Relaxed structures: Pm-3m LaPb3(111) on Fm-3m Co2MnSi(111)

1 cell of LaPb3(111) on 3 of Co2MnSi(111), with [1-10] along [1-21]; the film is strained by −1.9% and −1.9% in the plane and +1.8% along its normal. The learned potential PET-MAD placed the film on the substrate, for up to three pairs of terminations. DFT then relaxed up to 6 Å on each side of the interface, with the rest of the substrate held and the rest of the film rigid, and the same atoms of each slab alone.

The interface (24 Co, 5 La, 12 Mn, 15 Pb and 12 Si atoms), relaxed in r2SCAN+rVV10:
68
Lattice="0 6.8255 0 -5.9111 -3.4128 0 0 0 40.32" pbc="T T F"
Co -3.941 0 7.221
Co 0 0 7.221
Co -1.97 3.413 7.221
Si -3.941 -2.275 8.025
Si -1.97 1.138 8.025
Si 0 4.55 8.025
Co -1.97 -1.138 8.83
Co -3.941 2.275 8.83
Co 0 2.275 8.83
Mn -3.941 0 9.634
Mn 0 0 9.634
Mn -1.97 3.413 9.634
Co -3.941 -2.275 10.439
Co -1.97 1.138 10.439
Co 0 4.55 10.439
Si -1.97 -1.138 11.243
Si -3.941 2.275 11.243
Si 0 2.275 11.243
Co -3.941 0 12.047
Co 0 0 12.047
Co -1.97 3.413 12.047
Mn -3.941 -2.275 12.852
Mn -1.97 1.138 12.852
Mn 0 4.55 12.852
Co -1.97 -1.138 13.656
Co -3.941 2.275 13.656
Co 0 2.275 13.656
Si -3.941 0 14.454
Si 0 0.001 14.454
Si -1.971 3.412 14.468
Co -3.942 -2.273 15.268
Co -5.91 1.138 15.269
Co -1.969 1.14 15.27
Mn -1.971 5.686 16.046
Mn -3.939 2.278 16.052
Mn -0.004 2.28 16.065
Co -3.941 0.002 16.838
Co -0.004 0.002 16.838
Co -1.973 3.413 16.877
Si -3.933 -2.271 17.731
Si -0.011 4.55 17.739
Si -1.968 1.149 17.756
Co -5.905 -1.131 18.436
Co -1.965 -1.125 18.384
Co -3.951 2.272 18.398
Mn -3.892 0.005 19.211
Mn -0.025 0.011 19.209
Mn -2.004 3.462 19.319
Pb -5.222 -1.373 21.185
Pb -4.646 1.996 21.159
La -1.938 -0.009 21.685
Pb -2.021 3.531 22.042
Pb -5.799 -3.346 24.513
La -5.76 0.061 24.606
Pb -2.83 1.759 24.583
Pb -2.828 -1.614 24.658
Pb -3.779 0.073 27.447
Pb -0.824 1.779 27.447
La -3.779 3.486 27.447
Pb -0.824 5.192 27.447
La -1.814 0.078 30.2
Pb -4.739 -1.679 30.347
Pb -4.734 1.84 30.349
Pb -1.876 3.494 30.348
La -5.759 0.088 32.972
Pb -2.802 1.798 33.266
Pb -5.737 3.503 33.28
Pb -2.798 5.205 33.274

The strained slab of Pm-3m LaPb3(111) alone (5 La and 15 Pb atoms), relaxed in r2SCAN+rVV10:
20
Lattice="0 6.8255 0 -5.9111 -3.4128 0 0 0 25.6" pbc="T T F"
Pb -4.951 1.551 6.934
Pb -4.958 -1.763 6.978
Pb -1.905 3.3 6.976
La -1.973 -0.117 7.244
Pb -2.964 1.682 9.865
Pb -5.832 3.338 9.864
Pb -2.955 5.012 9.901
La -5.89 -0.075 10.052
Pb -3.925 -0.082 12.798
Pb -0.969 1.625 12.798
La -3.925 3.331 12.798
Pb -0.969 5.038 12.798
La -1.96 -0.076 15.552
Pb -4.884 -1.834 15.698
Pb -4.879 1.685 15.7
Pb -2.021 3.34 15.699
La -5.904 -0.066 18.324
Pb -2.947 1.644 18.617
Pb -5.883 3.349 18.631
Pb -2.943 5.051 18.626

The interface (24 Co, 5 La, 12 Mn, 15 Pb and 12 Si atoms), relaxed in r2SCAN+rVV10:
68
Lattice="0 6.8255 0 -5.9111 -3.4128 0 0 0 40.32" pbc="T T F"
Si -3.941 -2.275 7.288
Si -1.97 1.138 7.288
Si 0 4.55 7.288
Co -1.97 -1.138 8.092
Co -3.941 2.275 8.092
Co 0 2.275 8.092
Mn -3.941 0 8.896
Mn 0 0 8.896
Mn -1.97 3.413 8.896
Co -3.941 -2.275 9.701
Co -1.97 1.138 9.701
Co 0 4.55 9.701
Si -1.97 -1.138 10.505
Si -3.941 2.275 10.505
Si 0 2.275 10.505
Co -3.941 0 11.31
Co 0 0 11.31
Co -1.97 3.413 11.31
Mn -3.941 -2.275 12.114
Mn -1.97 1.138 12.114
Mn 0 4.55 12.114
Co -1.97 -1.138 12.918
Co -3.941 2.275 12.918
Co 0 2.275 12.918
Si -3.941 0 13.723
Si 0 0 13.723
Si -1.97 3.413 13.723
Co -3.941 -2.273 14.53
Co -1.97 1.138 14.53
Co -0.002 4.551 14.53
Mn -1.97 -1.135 15.336
Mn -3.943 2.277 15.333
Mn -0.003 2.277 15.334
Co -5.909 -3.409 16.128
Co -3.943 0.003 16.121
Co -1.976 3.417 16.123
Si -1.974 1.139 16.928
Si -3.944 4.545 16.931
Si 0 4.553 16.926
Co -1.964 -1.131 17.728
Co -0.012 2.283 17.728
Co -3.943 2.259 17.753
Mn -5.891 -3.401 18.543
Mn -3.945 -0.027 18.526
Mn -1.994 3.42 18.528
Co -1.973 1.145 19.26
Co -3.94 4.544 19.277
Co -0.008 4.579 19.251
Pb -0.781 2.824 21.033
Pb -1.22 -0.607 21.062
La -3.938 1.591 21.28
Pb -4.004 -1.911 21.809
Pb -1.896 1.661 24.203
Pb -4.813 -0.038 24.355
Pb -4.819 3.275 24.355
La -1.851 5.071 24.373
La -5.815 -1.775 27.19
Pb -2.86 -0.069 27.19
Pb -5.815 1.637 27.19
Pb -2.86 3.344 27.19
La -3.85 1.642 29.943
Pb -3.912 -1.767 30.091
Pb -0.859 -0.008 30.092
Pb -0.864 3.298 30.09
La -1.884 5.065 32.715
Pb -4.834 -0.056 33.017
Pb -1.862 1.655 33.023
Pb -4.838 3.363 33.009

The interface (24 Co, 5 La, 12 Mn, 15 Pb and 12 Si atoms), relaxed in r2SCAN+rVV10:
68
Lattice="0 6.8255 0 -5.9111 -3.4128 0 0 0 40.32" pbc="T T F"
Co -3.941 -2.275 7.101
Co -1.97 1.138 7.101
Co 0 4.55 7.101
Mn -1.97 -1.138 7.906
Mn -3.941 2.275 7.906
Mn 0 2.275 7.906
Co -3.941 0 8.71
Co 0 0 8.71
Co -1.97 3.413 8.71
Si -3.941 -2.275 9.514
Si -1.97 1.138 9.514
Si 0 4.55 9.514
Co -1.97 -1.138 10.319
Co -3.941 2.275 10.319
Co 0 2.275 10.319
Mn -3.941 0 11.123
Mn 0 0 11.123
Mn -1.97 3.413 11.123
Co -3.941 -2.275 11.927
Co -1.97 1.138 11.927
Co 0 4.55 11.927
Si -1.97 -1.138 12.732
Si -3.941 2.275 12.732
Si 0 2.275 12.732
Co -3.941 0 13.536
Co 0 0 13.536
Co -1.97 3.413 13.536
Mn -3.94 -2.276 14.327
Mn -1.971 1.137 14.327
Mn 0 4.551 14.327
Co -1.971 -1.137 15.164
Co -3.941 2.275 15.17
Co -0.001 2.275 15.163
Si -1.973 3.413 15.95
Si -3.942 0.001 15.95
Si -5.91 3.412 15.951
Co -3.942 -2.273 16.705
Co -1.971 1.137 16.704
Co -0.004 4.551 16.704
Mn -1.973 -1.136 17.664
Mn -3.944 2.275 17.663
Mn -0.003 2.276 17.657
Co -3.944 0.008 18.425
Co -5.905 3.409 18.429
Co -1.981 3.408 18.422
Si -1.992 1.148 18.948
Si -5.899 1.147 18.952
Si -3.939 4.53 18.951
La -3.941 2.263 21.142
Pb -3.974 -1.005 21.341
Pb -0.847 0.522 21.323
Pb -1.082 3.88 21.342
La -1.942 -1.08 24.272
Pb -4.901 0.658 24.287
Pb -1.997 2.319 24.27
Pb -4.864 4.012 24.259
La -5.882 -1.066 27.129
Pb -2.927 0.64 27.129
Pb -5.882 2.346 27.129
Pb -2.927 4.053 27.129
La -3.917 2.351 29.883
Pb -3.978 -1.058 30.03
Pb -0.926 0.701 30.031
Pb -0.93 4.007 30.03
La -1.951 -1.051 32.655
Pb -4.905 -2.754 32.948
Pb -4.901 0.653 32.957
Pb -1.929 2.364 32.962
